Relaxed surfaces of LaNiO2 (P4/mmm)

Miller indices refer to the conventional cell with roughly a = 4.0 Å, c = 3.3 Å. A slab's termination, or an adsorbate's site, needn't be the most stable one. Unless it was free, the lattice is the bulk crystal's, which may come from another functional.

A (001) slab with H added as an adsorbate (HLa6Ni6O12, net moment 0.8 μB), relaxed in RPBE with the first 19 atoms held:
25
Lattice="5.6613 0 0 0 5.6613 0 0 0 25.8795" pbc="T T F"
Ni 2.831 0 6.859
O 1.548 1.283 6.984
O 4.114 4.378 6.984
La 0 0 8.175
La 2.831 2.831 8.175
O 4.269 1.439 9.735
O 1.392 4.223 9.735
Ni 2.831 0 9.964
Ni 0 2.831 10.014
O 1.411 1.42 10.188
O 4.251 4.241 10.188
La 0 0 11.684
La 2.831 2.831 11.684
O 4.241 1.411 13.179
O 1.42 4.251 13.179
Ni 2.831 0 13.354
Ni 0 2.831 13.403
O 1.439 1.392 13.632
O 4.223 4.269 13.632
La 2.785 2.877 15.12
La 0.046 5.615 15.12
O 1.246 4.076 16.339
Ni 5.609 2.779 16.487
O 4.261 1.43 16.682
H 4.077 1.247 17.619
